Relaxed structures: amorphous SiO2/HfO2 with an oxide layer of 75% Na and 25% Be

Each slab has the added oxide between SiO2 below and HfO2 above. Learned potentials melted, quenched and relaxed it. DFT then relaxed only its middle, for up to 12 steps.

A slab (Be2Hf24Na6O101Si24), relaxed in r2SCAN:
157
Lattice="10.5 0 0 0 10.5 0 0 0 28" pbc="T T F"
O 7.074 5.351 5.446
O 8.519 3.264 5.517
O 4.987 6.878 5.606
O 9.658 9.838 5.637
O 0.181 1.954 5.785
O 0.359 4.674 5.797
O 10.15 7.222 5.809
O 5.812 2.971 5.884
O 3.707 4.437 5.92
O 2.232 6.563 5.876
O 7.643 7.976 5.886
Si 7.146 3.866 6.114
Si 6.57 6.749 6.096
Si 9.993 3.36 6.208
Si 3.713 6.039 6.268
Si 9.18 8.419 6.313
Si 0.029 0.477 6.437
Si 0.732 6.16 6.377
O 3.584 1.677 6.529
Si 4.358 3.107 6.618
O 1.559 10.446 6.645
Si 2.772 0.63 7.487
O 7.267 3.893 7.739
O 6.54 6.491 7.684
O 9.819 3.483 7.82
O 9.779 0.637 7.881
O 3.912 6.239 7.872
O 9.44 8.628 7.932
O 0.684 6.24 8.007
O 3.672 9.899 8.089
O 4.418 3.445 8.188
O 2.139 1.494 8.716
Si 8.556 4.02 8.694
Si 5.299 6.483 8.696
O 8.817 5.601 9.017
Si 9.726 9.904 8.958
O 5.049 7.94 9.296
Si 10.421 5.98 9.424
Si 4.71 3.648 9.719
Si 4.051 9.304 9.666
O 0.622 9.75 9.726
O 5.224 5.257 9.873
O 8.392 3.087 9.98
O 8.582 10.163 10.028
O 5.857 2.653 10.208
Si 2.427 1.773 10.268
O 0.42 4.739 10.344
O 2.786 8.328 10.281
O 0.28 7.279 10.385
O 3.368 3.164 10.483
O 3.065 0.385 10.732
Si 1.232 8.597 10.656
O 5.211 9.799 10.753
O 1.005 2.225 10.927
Si 7.223 2.717 11.04
Na 3.71 6.403 11.354
Si 0.519 3.648 11.579
Si 8.299 10.409 11.591
O 7.478 1.282 11.747
Na 6.912 6.065 12.09
Si 5.789 9.066 12.098
O 7.461 9.114 12.079
O 7.094 3.809 12.203
O 5.316 7.568 12.303
O 1.197 9.006 12.259
O 9.674 3.426 12.439
O 9.594 0.011 12.541
O 1.675 4.057 12.654
Na 3.275 10.183 12.837
Be 8.332 3.706 13.095
Si 0.474 10.134 13.297
O 5.41 10.002 13.384
O 1.429 0.928 13.547
O 9.546 6.309 13.888
Na 1.119 7.139 14.085
Na 8.524 8.233 14.114
Hf 1.698 2.829 14.281
Na 5.568 1.51 14.54
O 8.094 4.14 14.582
Be 5.327 9.029 14.631
O 0.213 9.314 14.644
O 3.525 3.296 14.772
Si 9.403 5.089 14.856
O 0.248 4.133 14.98
O 3.846 8.773 15.001
O 6.583 8.437 15.252
O 1.536 2.232 16.298
O 1.77 7.628 16.259
O 5.737 2.809 16.403
Si 3.076 8.649 16.369
O 5.792 0.145 16.502
O 9.165 5.372 16.501
O 9.043 8.028 16.538
O 9.025 0.055 16.585
Hf 4.001 3.993 16.599
O 5.59 5.343 16.565
O 2.127 4.944 16.747
O 9.082 2.837 16.751
Hf 0.173 9.217 16.78
Hf 7.34 9.348 16.821
O 2.221 10.005 16.754
Hf 7.335 3.915 16.894
Hf 0.366 3.775 17.1
O 3.866 7.829 17.591
O 3.711 2.545 17.938
Hf 5.521 1.331 18.05
Hf 2.125 1.163 18.078
Hf 1.998 6.473 18.064
Hf 5.51 6.589 18.124
Hf 9.032 6.726 18.091
Hf 9.042 1.375 18.162
O 7.13 7.8 18.164
O 0.322 7.76 18.299
O 7.255 2.546 18.377
O 7.358 5.277 18.496
O 0.296 10.461 18.474
O 7.333 0.03 18.609
O 0.397 2.448 18.559
O 0.288 5.27 18.56
O 3.841 5.375 18.576
O 3.857 0.144 18.653
O 2.067 1.184 20.228
O 5.572 1.181 20.227
O 9.07 1.184 20.231
O 2.067 6.435 20.229
O 5.572 6.431 20.224
O 9.073 6.432 20.225
O 2.071 3.905 20.424
O 5.57 3.904 20.417
O 9.071 3.904 20.426
O 2.069 9.157 20.426
O 5.571 9.153 20.42
O 9.069 9.155 20.421
Hf 0.321 5.021 20.713
Hf 3.82 5.019 20.709
Hf 7.321 5.019 20.707
Hf 0.319 10.271 20.713
Hf 3.821 10.269 20.71
Hf 7.32 10.271 20.711
Hf 2.07 2.433 21.813
Hf 5.57 2.433 21.81
Hf 9.07 2.433 21.817
Hf 2.069 7.683 21.814
Hf 5.571 7.681 21.81
Hf 9.069 7.682 21.811
O 0.32 1.138 22.188
O 3.82 1.136 22.182
O 7.321 1.138 22.187
O 0.321 3.581 22.24
O 3.821 3.578 22.236
O 7.316 3.581 22.238
O 0.318 6.388 22.187
O 3.822 6.386 22.183
O 7.321 6.387 22.18
O 0.317 8.831 22.238
O 3.821 8.828 22.237
O 7.319 8.829 22.238

A slab (Be2Hf24Na6O101Si24), relaxed in r2SCAN:
157
Lattice="10.5 0 0 0 10.5 0 0 0 28" pbc="T T F"
O 1.726 0.815 5.29
O 8.563 4.352 5.343
O 8.873 7.211 5.423
O 9.904 9.843 5.411
O 4.494 1.259 5.489
O 7.326 1.817 5.614
O 9.898 2.016 5.648
O 2.766 3.223 5.671
O 5.592 3.574 5.895
Si 0.227 0.651 5.952
Si 2.967 1.622 5.982
Si 8.563 2.838 6.029
Si 8.208 5.837 5.999
O 6.58 5.995 5.952
Si 5.797 2.002 6.156
O 1.761 5.754 6.176
Si 9.53 8.482 6.239
Si 2.728 4.519 6.625
Si 5.654 4.928 6.76
O 0.451 7.987 6.793
O 4.114 5.325 6.886
Si 1.43 6.865 7.327
O 8.553 8.902 7.452
O 0.432 0.506 7.568
O 2.876 1.287 7.576
O 8.455 3.114 7.643
O 8.64 5.703 7.57
O 5.712 1.647 7.727
O 2.188 3.916 8.04
O 2.737 7.598 7.957
O 6.353 4.644 8.207
Si 7.969 4.474 8.417
Si 1.719 0.686 8.551
O 0.811 6.047 8.579
Si 8.082 9.222 8.949
O 6.681 10.021 8.87
O 2.135 9.72 9.112
Si 5.964 0.946 9.162
Si 3.121 8.479 9.235
Si 1.628 4.824 9.286
O 4.725 8.688 9.305
O 9.171 10.221 9.586
O 1.908 1.533 9.921
O 8.439 4.469 9.933
O 7.414 8.001 9.88
O 4.596 0.972 9.968
O 2.959 5.318 10.023
O 7.178 1.617 10.102
O 9.686 2.202 10.404
O 0.61 4.272 10.41
Si 5.811 8.022 10.354
Si 8.663 0.996 10.455
O 5.239 6.496 10.457
O 2.826 7.769 10.689
Si 3.308 1.564 10.888
Si 9.619 3.762 10.871
Si 3.662 6.368 11.029
Na 5.42 4.171 11.216
O 3.584 3.008 11.39
O 8.565 0.337 11.927
O 5.624 8.63 11.859
O 3.163 0.515 12.116
Na 1.97 9.174 12.349
O 9.24 4.04 12.356
Na 2.102 4.308 12.423
O 3.739 5.93 12.508
Na 7.145 1.943 12.709
Na 9.383 6.194 12.958
O 5.672 0.271 13.32
O 5.887 3.549 13.327
O 1.04 6.193 13.293
Be 4.097 0.536 13.377
Si 5.402 9.204 13.382
Si 9.144 10.371 13.351
O 0.234 10.27 13.522
O 8.616 8.835 13.684
O 3.852 9.331 14.076
Na 5.113 6.026 14.156
O 8.485 1.008 14.332
O 6.17 8.18 14.369
Si 5.059 3.067 14.549
O 4.094 1.683 14.614
Si 1.573 6.68 14.671
Be 0.46 9.681 14.93
O 3.924 4.133 14.989
O 1.193 8.231 15.017
O 3.134 6.714 15.343
Hf 7.89 8.293 15.423
O 6.228 3.007 15.85
O 1.554 10.359 15.941
O 1.061 5.769 15.97
O 6.618 6.175 15.998
O 9.185 6.674 15.98
Hf 3.024 8.734 16.04
O 9.579 9.836 15.969
O 1.443 3.061 16.132
Hf 2.755 1.475 16.247
O 6.99 9.971 16.217
Hf 8.265 1.112 16.257
O 9.02 3.058 16.258
Hf 8.208 4.89 16.435
Hf 2.806 4.715 16.512
O 3.993 10.496 16.906
O 4.586 8.131 17.206
O 3.737 2.787 17.341
Hf 0.159 2.99 17.692
Hf 5.566 3.192 17.742
O 4.417 5.096 17.687
Hf 0.163 6.573 17.652
Hf 5.721 6.599 17.689
Hf 0.295 9.926 17.68
Hf 5.707 9.88 17.712
O 9.609 1.163 17.807
O 1.844 8.336 17.799
O 9.569 4.882 17.915
O 6.649 1.34 18.005
O 9.739 8.261 18.039
O 1.63 1.311 18.137
O 6.972 4.729 18.12
O 1.612 4.776 18.217
O 6.906 8.236 18.213
O 0.513 3.026 19.802
O 5.762 3.026 19.808
O 0.511 6.527 19.803
O 5.76 6.528 19.808
O 0.51 10.025 19.803
O 5.759 10.027 19.809
O 3.041 3.027 20.002
O 8.29 3.027 20.005
O 3.039 6.526 20.002
O 8.288 6.53 20.006
O 3.038 10.027 20.003
O 8.287 10.028 20.006
Hf 1.927 1.277 20.286
Hf 7.176 1.278 20.294
Hf 1.928 4.775 20.287
Hf 7.178 4.778 20.292
Hf 1.926 8.276 20.287
Hf 7.175 8.278 20.295
Hf 4.513 3.026 21.392
Hf 9.765 3.027 21.39
Hf 4.511 6.525 21.392
Hf 9.764 6.527 21.39
Hf 4.51 10.026 21.393
Hf 9.764 10.027 21.39
O 0.558 1.278 21.758
O 3.366 1.278 21.815
O 5.807 1.276 21.765
O 8.618 1.278 21.819
O 0.559 4.775 21.758
O 3.367 4.777 21.816
O 5.808 4.776 21.762
O 8.62 4.779 21.818
O 0.559 8.277 21.761
O 3.366 8.277 21.814
O 5.806 8.277 21.767
O 8.619 8.279 21.819

A slab (Be2Hf24Na6O101Si24), relaxed in r2SCAN:
157
Lattice="10.5 0 0 0 10.5 0 0 0 28" pbc="T T F"
O 9.453 1.031 5.302
O 2.692 1.472 5.314
O 0.976 9.902 5.294
O 3.265 4.152 5.537
O 9.105 8.671 5.5
O 3.424 9.337 5.487
O 4.354 6.725 5.56
O 8.498 3.562 5.683
Si 9.963 10.041 5.813
O 0.69 3.065 5.932
Si 2.359 10.477 5.909
O 5.934 4.643 5.972
O 8.193 6.123 6.027
Si 9.647 2.476 6.097
Si 2.338 2.895 6.064
Si 4.397 5.188 6.175
Si 4.208 8.184 6.307
Si 7.524 4.675 6.412
Si 8.807 7.499 6.634
O 5.645 8.907 6.585
O 9.979 10.101 7.435
O 2.252 0.192 7.541
O 10.143 7.243 7.497
O 2.799 2.696 7.621
O 9.347 2.107 7.66
O 3.961 5.355 7.743
O 3.351 7.867 7.66
O 7.769 8.031 7.74
O 7.481 0.161 7.787
Si 6.704 9.219 7.77
O 7.533 4.379 7.998
Si 9.003 0.622 8.217
Si 2.952 1.328 8.485
Si 3.072 6.487 8.495
O 1.5 6.109 8.629
O 4.458 0.77 8.749
Si 10.494 6.633 8.951
O 5.896 9.122 9.165
O 9.436 5.5 9.4
Si 8.111 4.54 9.53
Na 1.007 10.014 9.537
O 9.412 0.618 9.76
O 2.267 1.53 9.891
Si 4.842 10.132 9.864
O 8.591 3.084 10.045
O 3.701 6.691 9.955
O 0.08 7.811 10.049
Na 3.431 3.644 10.333
O 3.515 9.287 10.327
O 7.007 5.04 10.596
Si 9.098 1.803 10.848
Si 3.505 7.819 11.112
O 5.528 0.262 11.16
O 6.019 2.765 11.389
Si 0.53 8.139 11.627
O 10.392 2.183 11.723
O 2.051 7.554 11.75
O 8.005 1.119 11.813
Si 6.052 4.369 11.816
O 0.465 9.695 11.825
O 4.552 4.83 11.851
Si 6.383 1.333 12.018
Na 1.97 0.862 12.075
O 4.635 7.897 12.214
O 10.101 7.276 12.631
O 10.398 4.66 12.666
Si 0.119 3.107 13.064
O 6.843 4.463 13.259
Na 9.518 10.307 13.471
O 6.165 1.159 13.566
O 1.62 2.767 13.604
Na 3.165 4.708 13.597
Si 10.328 6.001 13.624
Si 4.937 7.965 13.832
O 6.394 7.263 13.953
O 9.703 2.577 14.288
O 1.226 6.108 14.402
O 4.916 9.455 14.377
Be 5.469 0.315 14.639
O 9.07 5.926 14.616
O 3.76 7.087 14.567
Hf 7.162 5.677 14.78
Na 7.477 2.425 14.968
O 0.538 0.156 15.127
O 4.322 3.647 15.325
Hf 0.873 2.183 15.543
O 5.403 1.153 15.948
Hf 2.29 6.947 15.865
Be 4.195 2.175 15.977
O 2.754 1.543 16.22
O 0.901 3.987 16.388
O 7.011 4.249 16.443
O 5.824 6.356 16.354
O 0.381 7.898 16.5
O 2.769 8.74 16.773
Hf 0.966 9.852 16.838
Hf 4.763 4.571 16.901
O 8.03 1.468 16.981
O 3.097 5.665 17.111
O 7.961 7.834 17.113
O 0.561 1.341 17.48
Si 6.542 7.238 17.533
O 9.428 5.669 17.692
O 4.435 2.755 17.779
Hf 6.133 1.269 17.864
O 5.389 8.217 18.003
Hf 9.738 7.65 18.112
Hf 0.647 4.62 18.2
O 9.876 9.688 18.165
Hf 2.74 1.558 18.303
Hf 7.972 4.426 18.252
O 4.409 0.219 18.434
Hf 9.123 1.107 18.514
Hf 3.695 8.923 18.544
O 9.589 3.242 18.626
O 6.838 6.169 18.762
O 1.001 6.603 18.847
O 1.959 10.138 18.808
O 6.809 2.931 18.913
O 7.204 10.453 18.89
O 1.849 3.181 18.954
O 3.037 1.34 20.511
O 8.288 1.339 20.513
O 3.037 4.834 20.509
O 8.286 4.836 20.514
O 3.035 8.339 20.507
O 8.285 8.337 20.512
O 0.509 1.343 20.708
O 5.759 1.335 20.701
O 0.507 4.838 20.705
O 5.758 4.832 20.706
O 0.507 8.339 20.707
O 5.757 8.333 20.703
Hf 1.627 3.09 20.995
Hf 6.877 3.084 20.994
Hf 1.622 6.588 20.991
Hf 6.873 6.584 20.995
Hf 1.623 10.09 20.993
Hf 6.874 10.085 20.994
Hf 4.291 1.333 22.095
Hf 9.54 1.339 22.098
Hf 4.288 4.831 22.095
Hf 9.539 4.836 22.098
Hf 4.286 8.333 22.092
Hf 9.536 8.337 22.097
O 0.188 3.09 22.524
O 2.996 3.088 22.471
O 5.438 3.08 22.52
O 8.245 3.087 22.471
O 0.184 6.586 22.52
O 2.992 6.589 22.462
O 5.433 6.582 22.519
O 8.241 6.59 22.47
O 0.184 10.089 22.519
O 2.993 10.085 22.466
O 5.435 10.084 22.516
O 8.243 10.088 22.469

A slab (Be2Hf24Na6O101Si24), relaxed in r2SCAN:
157
Lattice="10.5 0 0 0 10.5 0 0 0 28" pbc="T T F"
O 9.097 1.572 5.225
O 8.231 4.339 5.314
O 7.171 6.848 5.315
O 8.261 9.441 5.371
O 0.413 10.182 5.614
Si 9.341 0.075 5.876
Si 8.939 3.014 6.017
O 5.529 4.785 5.986
Si 7.1 5.345 5.996
Si 7.196 8.347 6.003
O 5.653 8.899 6.021
O 3.192 10.084 5.966
O 5.599 0.946 6.199
O 2.897 3.779 6.438
O 10.487 3.394 6.528
Si 4.717 10.113 6.586
Si 1.708 10.411 6.598
O 1.726 1.472 7.037
O 7.702 2.66 7.041
Si 4.393 4.19 7.044
Si 1.526 3.075 7.102
Si 6.295 1.896 7.338
O 9.164 0.213 7.494
O 7.702 8.119 7.532
O 7.541 5.536 7.555
O 5.116 2.912 7.74
O 1.435 9.415 7.854
O 4.487 10.1 8.195
O 4.138 5.215 8.277
Na 2.017 5.855 8.277
O 6.744 0.899 8.529
Si 7.386 6.855 8.499
O 1.603 3.578 8.635
Si 8.28 0.438 8.814
O 5.848 6.997 8.998
O 0.881 7.288 9.159
Si 1.449 8.726 9.317
O 9.03 1.737 9.432
Si 4.944 5.797 9.68
Si 4.367 9.764 9.783
O 8.097 7.241 9.887
O 2.983 8.939 9.913
O 8.184 9.799 9.929
O 0.382 9.622 10.181
Si 1.657 3.631 10.3
O 5.744 9.081 10.321
O 5.998 4.736 10.369
Si 7.287 8.604 10.537
O 4.275 0.609 10.702
O 1.742 5.159 10.735
O 3.902 6.385 10.725
O 0.218 3.153 10.819
Si 9.34 2.354 10.878
O 2.929 2.824 10.862
Na 10.28 6.513 10.871
O 8.133 3.343 11.276
O 1.764 0.726 11.624
Si 0.421 10.393 11.559
Si 3.209 1.412 11.655
Si 6.904 4.363 11.709
O 9.651 0.986 11.763
Si 2.634 6.094 11.852
O 7.426 8.323 12.082
O 1.662 7.335 12.198
O 7.5 5.705 12.36
Na 6.182 0.921 12.643
O 6.079 3.456 12.768
O 9.616 7.067 12.939
O 0.187 9.559 12.904
Si 8.038 7.119 13.041
O 3.135 5.302 13.108
O 3.734 1.462 13.153
Be 0.505 7.816 13.26
O 7.862 10.32 13.872
Hf 9.622 0.459 14.036
O 9.955 2.384 14.005
Be 6.862 9.23 14.322
O 5.443 9.823 14.293
Si 6.117 3.666 14.431
O 7.354 7.623 14.443
Na 2.296 3.843 14.556
O 6.035 5.242 14.688
O 0.712 7.939 14.848
Hf 4.165 0.51 15.01
O 7.51 2.979 14.982
Na 3.462 6.731 14.999
O 5.121 2.586 15.149
O 2.664 9.725 15.213
Hf 9.485 3.511 15.586
O 0.14 10.465 15.696
Si 1.244 9.2 15.783
O 9.094 5.442 15.881
O 1.608 5.52 16.185
Hf 6.993 6.29 16.214
O 0.791 3.087 16.361
O 5.439 7.458 16.588
O 7.511 0.21 16.678
Hf 6.68 2.024 16.84
Hf 0.128 6.74 16.767
O 4.889 0.809 16.863
O 6.513 4.397 17.034
O 8.517 7.615 17.098
O 8.834 2.47 17.161
O 1.137 8.437 17.197
O 2.052 0.76 17.48
Hf 0.179 1.329 17.63
Hf 1.893 4.38 17.89
O 3.514 3.121 18.048
Hf 8.05 9.353 17.988
O 3.579 5.795 18.162
Hf 5.088 4.405 18.443
Hf 4.678 7.739 18.428
O 9.741 10.252 18.417
Hf 3.672 0.842 18.505
O 0.5 5.801 18.534
O 3.658 9.407 18.598
O 6.037 2.497 18.731
Na 9.059 4.266 18.761
O 6.244 9.228 18.819
O 0.774 2.79 18.856
O 6.077 6.179 18.874
O 2.389 0.829 20.441
O 7.641 0.837 20.448
O 2.392 4.333 20.442
O 7.642 4.327 20.448
O 2.391 7.831 20.446
O 7.641 7.831 20.447
O 5.114 0.832 20.637
O 10.363 0.831 20.637
O 5.114 4.33 20.641
O 10.364 4.332 20.639
O 5.115 7.83 20.642
O 10.363 7.832 20.64
Hf 0.978 2.582 20.923
Hf 6.231 2.581 20.933
Hf 0.979 6.082 20.929
Hf 6.228 6.08 20.931
Hf 0.979 9.581 20.927
Hf 6.228 9.582 20.928
Hf 3.642 0.83 22.026
Hf 8.894 0.831 22.031
Hf 3.642 4.329 22.029
Hf 8.894 4.33 22.032
Hf 3.643 7.83 22.03
Hf 8.893 7.831 22.031
O 2.348 2.582 22.396
O 7.599 2.584 22.411
O 2.348 6.081 22.404
O 7.599 6.082 22.404
O 2.348 9.585 22.401
O 7.598 9.585 22.401
O 4.789 2.579 22.455
O 10.042 2.58 22.452
O 4.79 6.079 22.455
O 10.04 6.081 22.455
O 4.789 9.58 22.452
O 10.04 9.581 22.455

A slab (Be2Hf24Na6O101Si24), relaxed in r2SCAN:
157
Lattice="10.5 0 0 0 10.5 0 0 0 28" pbc="T T F"
O 8.393 4.509 5.289
O 8.244 7.063 5.279
O 7.973 9.884 5.364
O 0.347 5.81 5.5
O 7.394 2.097 5.631
O 5.726 4.216 5.764
O 3.001 4.612 5.793
Si 9.213 5.822 5.815
O 9.852 1.128 5.967
Si 8.248 0.815 6.14
Si 7.237 3.66 6.068
Si 8.273 8.459 6.12
O 0.649 3.451 6.211
Si 1.443 4.853 6.303
O 4.195 2.248 6.4
Si 4.308 3.884 6.487
O 9.821 8.393 6.557
Si 0.405 1.994 6.847
O 1.873 1.411 7.098
O 9.158 5.789 7.442
O 1.326 9.439 7.367
Si 3.43 1.327 7.488
O 7.431 8.527 7.536
O 3.8 10.243 7.592
O 7.784 0.582 7.693
O 7.485 3.846 7.68
O 1.698 5.361 7.834
Si 0.031 8.687 7.96
O 4.382 4.26 8.091
O 10.147 2.132 8.243
O 3.086 7.684 8.154
Si 2.68 9.255 8.215
Si 8.338 4.94 8.538
Si 7.905 9.722 8.574
Na 5.122 6.501 8.781
Si 1.965 6.646 8.773
O 0.535 7.417 8.83
O 9.495 9.501 8.904
O 3.798 1.893 8.96
O 7.275 5.791 9.372
Si 4.49 3.269 9.474
O 9.292 4.203 9.603
Si 10.283 2.909 9.686
O 6.853 9.997 9.75
O 2.471 9.571 9.814
O 1.248 3.525 9.942
O 5.962 3.105 10.073
O 2.177 6.087 10.244
O 8.015 7.939 10.447
O 3.663 4.075 10.584
Si 7.266 6.534 10.83
O 9.946 1.914 10.918
Si 2.155 4.541 10.868
O 5.674 6.826 10.976
Na 10.164 7.288 11.094
Si 7.439 9.325 11.109
Si 2.592 9.501 11.513
O 8.8 10.068 11.497
O 7.419 1.625 11.659
Si 6.228 2.736 11.711
O 3.737 8.353 11.816
Si 8.901 1.134 11.906
O 8.185 6.093 12.034
O 1.165 8.78 11.962
O 4.849 2.112 12.201
O 6.319 8.995 12.179
O 2.858 0.331 12.329
Si 5.185 7.788 12.272
O 6.878 4.017 12.422
O 1.679 4.588 12.359
Be 8.312 4.625 12.598
Na 1.033 2.39 12.991
O 9.693 4.28 13.056
Be 0.391 5.197 13.077
O 9.489 1.058 13.417
O 0.565 6.715 13.471
Si 0.656 8.324 13.492
O 5.302 6.939 13.585
O 9.643 8.88 13.74
Hf 4.22 1.159 13.94
Na 5.261 4.604 14.099
Na 7.701 7.439 14.161
Na 3.458 7.854 14.443
O 4.738 9.738 14.446
Si 9.074 10.271 14.422
O 5.916 2.144 14.475
O 7.523 9.974 14.48
O 2.724 2.427 14.624
O 1.565 9.076 14.559
O 9.797 0.105 15.849
Hf 6.101 9.601 15.949
O 4.68 0.939 16.255
O 0.26 4.266 16.256
Hf 6.241 2.339 16.395
Hf 1.794 2.818 16.354
O 5.53 4.199 16.357
O 2.543 7.576 16.432
O 7.238 7.934 16.414
O 2.057 0.745 16.539
O 2.708 4.729 16.621
Hf 1.25 9.393 16.59
O 10.365 7.786 16.696
O 7.173 0.507 16.853
Hf 1.127 6.121 16.946
O 8.159 2.724 17.078
Hf 8.965 0.709 17.711
Hf 9.503 3.878 17.84
O 5.032 9.303 17.79
Hf 3.643 0.694 17.918
Hf 4.269 4.271 17.87
Hf 8.561 7.681 17.895
O 2.887 2.612 17.997
Hf 3.729 7.752 18.091
O 0.158 10.138 18.146
O 0.14 2.317 18.151
O 9.965 5.813 18.241
O 5.342 2.44 18.341
O 4.928 6.131 18.341
O 2.552 9.451 18.272
O 8.328 9.501 18.595
O 1.996 6.509 18.706
O 7.444 6.846 19.415
O 9.793 7.81 19.727
O 9.195 3.726 19.842
O 4.06 4.222 19.973
Hf 10.485 9.752 20.047
O 4.077 0.843 20.133
O 6.691 0.841 20.082
O 9.398 0.945 20.111
O 6.588 4.288 20.092
O 4.127 7.692 20.097
O 1.306 4.315 20.316
Hf 0.636 6.311 20.299
Hf 5.567 2.569 20.469
Hf 5.673 6.102 20.499
O 1.378 0.656 20.641
Hf 0.235 2.513 20.576
O 1.399 8.26 20.846
Hf 5.474 9.782 20.812
Hf 8.249 7.524 21.171
O 6.273 8.05 21.301
Hf 8.16 4.216 21.494
O 9.552 5.948 21.506
Hf 8.027 0.902 21.647
Hf 2.853 4.318 21.619
O 8.988 9.423 21.609
Hf 2.953 1.038 21.78
Hf 3.094 7.665 21.756
O 4.2 2.639 22.009
O 6.921 2.655 21.977
O 4.279 5.93 22.018
O 7.122 5.89 21.996
O 9.396 2.572 22.129
O 1.824 6.073 22.06
O 1.723 2.648 22.181
O 3.655 9.62 22.204
O 6.411 10.459 22.387

A slab (Be2Hf24Na6O101Si24), relaxed in r2SCAN:
157
Lattice="10.5 0 0 0 10.5 0 0 0 28" pbc="T T F"
O 4.413 2.258 5.313
O 3.94 5.146 5.363
O 2.058 3.404 5.502
O 4.41 7.723 5.617
O 5.436 10.142 5.705
O 2.868 0.084 5.774
Si 3.628 3.621 5.847
O 1.858 6.798 5.773
O 9.622 7.086 5.821
O 0.536 1.276 6.011
O 7.02 7.79 5.979
Si 4.308 0.776 6.062
Si 3.434 6.524 6.099
O 0.703 9.109 6.192
O 10.113 3.799 6.343
Si 5.616 8.594 6.268
Si 0.883 2.815 6.431
Si 0.564 7.515 6.449
O 7.891 5.193 6.452
Si 1.424 10.497 6.51
Si 8.194 6.815 6.573
Si 8.693 3.921 7.116
O 8.135 2.381 7.164
O 3.928 3.719 7.436
O 4.317 1.161 7.654
O 3.536 6.479 7.709
O 1.507 2.741 7.947
O 5.439 8.671 7.885
O 0.491 7.145 8.046
O 1.609 0.13 8.132
O 6.822 0.281 8.182
O 8.406 7.182 8.153
Si 7.302 1.797 8.448
Si 4.563 2.6 8.391
O 6.127 2.892 8.488
O 8.848 4.271 8.677
Si 1.221 1.483 8.935
Si 6.03 9.64 9.036
Si 9.74 7.282 9.092
Si 3.531 6.042 9.274
O 10.194 1.312 9.481
O 2.536 4.785 9.646
O 5.036 5.694 9.816
O 4.137 2.784 9.926
O 9.981 8.657 9.921
O 7.147 8.841 9.933
O 7.822 1.873 9.957
O 2.973 7.308 10.114
O 4.909 10.103 10.11
Si 8.915 4.718 10.187
O 9.69 6.128 10.236
O 1.873 2.042 10.328
Si 2.771 3.422 10.513
Si 9.258 1.964 10.656
O 7.424 4.775 10.708
O 9.694 3.533 10.976
Si 6.016 5.456 11.107
Si 7.178 8.346 11.472
Si 10.267 8.75 11.538
O 6.508 6.906 11.673
Si 2.604 7.609 11.662
O 0.995 7.713 11.826
Si 4.723 9.978 11.756
O 9.014 1.343 12.104
O 2.574 3.796 12.059
O 8.707 8.399 12.114
O 3.461 8.944 12.065
O 5.401 4.521 12.224
O 0.327 10.107 12.151
O 6.18 9.339 12.29
O 4.533 0.823 12.532
Na 2.35 0.968 12.572
O 3.106 6.402 12.636
Be 10.285 0.863 12.803
Na 6.879 0.822 13.037
Si 2.541 4.963 13.225
Na 9.051 3.439 13.494
O 0.582 1.833 13.658
O 1.071 5.211 13.821
Hf 5.725 3.86 14.133
O 3.597 4.441 14.35
O 7.019 2.443 14.381
Na 8.346 7.797 14.415
O 6.877 5.232 14.774
O 0.099 7.889 14.87
Na 4.099 7.615 15.133
O 6.43 7.839 15.488
Hf 0.569 2.209 15.567
O 10.031 3.939 15.634
Hf 0.368 6.032 15.583
O 2.065 10.138 15.725
O 9.913 0.693 15.925
O 5.825 0.557 16.04
Be 6.54 2.055 15.952
O 5.214 3.169 16.036
Hf 0.278 9.306 16.326
O 2.409 2.419 16.387
O 2.064 5.696 16.388
O 8.875 6.061 16.444
Hf 3.787 0.33 16.508
Hf 3.614 4.356 16.524
Hf 6.608 6.11 16.599
O 8.668 9.259 16.737
O 4.676 5.973 16.801
Hf 6.46 9.219 16.943
O 7.86 2.294 17.011
O 4.402 9.057 17.028
O 0.405 7.617 17.447
Hf 8.984 3.977 17.463
Hf 8.855 0.673 17.855
O 0.031 2.468 17.862
O 7.126 7.546 18.012
Na 2.652 7.222 18.106
O 7.343 4.903 18.194
Hf 9.11 7.09 18.202
O 3.283 0.785 18.302
O 3.265 3.937 18.436
O 0.048 10.19 18.4
Hf 2.011 2.367 18.482
O 10.225 5.202 18.473
O 7.138 10.36 18.491
O 1.755 1.088 20.087
O 5.256 1.086 20.085
O 8.757 1.086 20.085
O 1.755 6.339 20.095
O 5.255 6.337 20.09
O 8.76 6.335 20.093
O 1.758 3.813 20.287
O 5.256 3.812 20.286
O 8.759 3.81 20.285
O 1.758 9.061 20.284
O 5.258 9.06 20.282
O 8.761 9.059 20.285
Hf 0.008 4.926 20.579
Hf 3.507 4.927 20.578
Hf 7.009 4.924 20.576
Hf 0.009 10.175 20.572
Hf 3.508 10.175 20.57
Hf 7.01 10.173 20.569
Hf 1.757 2.339 21.673
Hf 5.257 2.337 21.671
Hf 8.758 2.337 21.671
Hf 1.758 7.591 21.677
Hf 5.258 7.59 21.674
Hf 8.76 7.589 21.676
O 0.005 1.043 22.044
O 3.51 1.044 22.041
O 7.008 1.044 22.039
O 3.513 6.295 22.05
O 7.005 6.296 22.044
O 0.008 3.484 22.101
O 3.506 3.485 22.101
O 7.008 3.485 22.099
O 0.006 6.293 22.053
O 0.01 8.736 22.101
O 3.507 8.737 22.097
O 7.01 8.737 22.096
